Relaxed structures: GaSb/In0.5625Al0.4375As on In0.5625Ga0.4375As(001)

Each layer is strained to the substrate's lattice, and an alloy is one quasirandom cell.

Bulk In0.5625Al0.4375As, strained in its (001) plane (7 Al, 16 As and 9 In atoms), relaxed in r2SCAN+rVV10:
32
Lattice="8.3382 0 0 0 8.3382 0 0 0 11.7877" pbc="T T T"
Al 4.204 4.201 0.785
In 8.303 4.202 0.793
In 4.205 8.301 0.791
In 8.3 8.297 0.797
As 2.184 4.283 2.187
As 6.153 4.17 2.301
As 2.084 8.232 2.328
As 6.251 0 2.441
In 2.099 2.136 3.71
Al 6.237 2.133 3.716
Al 2.1 6.205 3.703
Al 6.238 6.207 3.71
As 8.337 6.139 5.043
As 4.169 6.152 5.069
As 4.279 2.182 5.182
As 8.229 2.191 5.156
Al 4.2 4.203 6.576
Al 8.306 4.201 6.571
In 4.204 8.302 6.576
In 8.299 8.301 6.573
As 2.085 4.173 7.874
As 6.252 4.285 7.989
As 2.091 0.004 8.077
As 6.241 8.235 8.193
In 2.109 2.148 9.55
In 6.234 2.144 9.551
In 2.107 6.197 9.55
Al 6.237 6.203 9.55
As 8.232 6.239 10.962
As 0.003 2.089 11.079
As 4.282 6.139 11.052
As 4.171 2.191 11.168

A superlattice of the two layers (11 Al, 24 As, 24 Ga, 13 In and 24 Sb atoms), relaxed in r2SCAN:
96
Lattice="8.3382 0 0 0 8.3382 0 0 0 36.5875" pbc="T T T"
Ga 8.324 8.324 0.742
Ga 4.185 4.187 0.789
Ga 8.322 4.187 0.771
Ga 4.185 8.323 0.79
Sb 2.073 0.001 2.329
Sb 2.08 4.168 2.338
Sb 6.258 4.188 2.374
Sb 6.267 8.32 2.363
Ga 2.08 2.083 3.911
Ga 6.258 2.082 3.918
Ga 2.08 6.256 3.91
Ga 6.258 6.256 3.954
Sb 0.002 2.084 5.498
Sb 4.167 2.082 5.492
Sb 0.011 6.255 5.509
Sb 4.158 6.256 5.503
Ga 0.003 0.002 7.079
Ga 4.166 0.002 7.078
Ga 0.003 4.167 7.077
Ga 4.166 4.167 7.075
Sb 2.084 0.002 8.655
Sb 6.254 0 8.651
Sb 2.083 4.168 8.656
Sb 6.256 4.17 8.651
Ga 2.081 2.084 10.229
Ga 6.257 2.084 10.228
Ga 2.082 6.255 10.231
Ga 6.257 6.254 10.23
Sb 0.002 2.078 11.81
Sb 4.168 2.087 11.793
Sb 0.001 6.26 11.816
Sb 4.169 6.252 11.8
Ga 0.003 0.004 13.407
Ga 4.166 0.004 13.364
Ga 0.003 4.166 13.38
Ga 4.166 4.165 13.372
Sb 6.249 4.158 14.943
Sb 2.109 0.003 14.969
Sb 6.23 0.011 14.956
Sb 2.09 4.166 14.956
Ga 2.113 2.089 16.548
Ga 6.228 2.09 16.546
Ga 2.112 6.249 16.537
Ga 6.227 6.249 16.501
Sb 8.321 6.273 18.028
Sb 0.001 2.061 18.067
Sb 4.189 6.177 18.126
Sb 4.172 2.159 18.165
Al 4.188 4.186 19.844
In 8.314 4.184 19.812
In 4.191 8.319 19.873
In 8.313 8.317 19.882
As 6.163 4.167 21.336
As 2.172 4.263 21.252
As 2.084 8.245 21.424
As 6.25 0.003 21.507
In 2.097 2.138 22.808
Al 6.239 2.136 22.779
Al 2.097 6.198 22.765
Al 6.239 6.203 22.765
As 4.171 6.145 24.128
As 8.334 6.134 24.107
As 8.219 2.192 24.233
As 4.289 2.184 24.256
Al 4.202 4.204 25.645
Al 8.303 4.202 25.642
In 4.205 8.296 25.645
In 8.295 8.296 25.646
As 2.086 4.175 26.94
As 6.251 4.287 27.057
As 2.091 0.005 27.152
As 6.238 8.235 27.272
In 2.108 2.155 28.626
In 6.235 2.152 28.626
In 2.107 6.194 28.626
Al 6.237 6.197 28.623
As 8.229 6.221 30.037
As 4.286 6.126 30.125
As 0.002 2.104 30.16
As 4.173 2.205 30.247
In 4.209 8.298 31.628
In 8.295 8.291 31.637
Al 4.207 4.206 31.674
In 8.299 4.205 31.691
As 2.189 4.294 33.086
As 2.086 8.218 33.148
As 6.147 4.175 33.218
As 6.248 8.337 33.279
In 2.105 2.102 34.543
Al 6.233 2.1 34.591
Al 2.106 6.24 34.582
Al 6.234 6.243 34.597
As 0.002 6.237 35.931
As 4.257 2.083 36.049
As 8.251 2.102 36.003
As 4.168 6.257 35.978
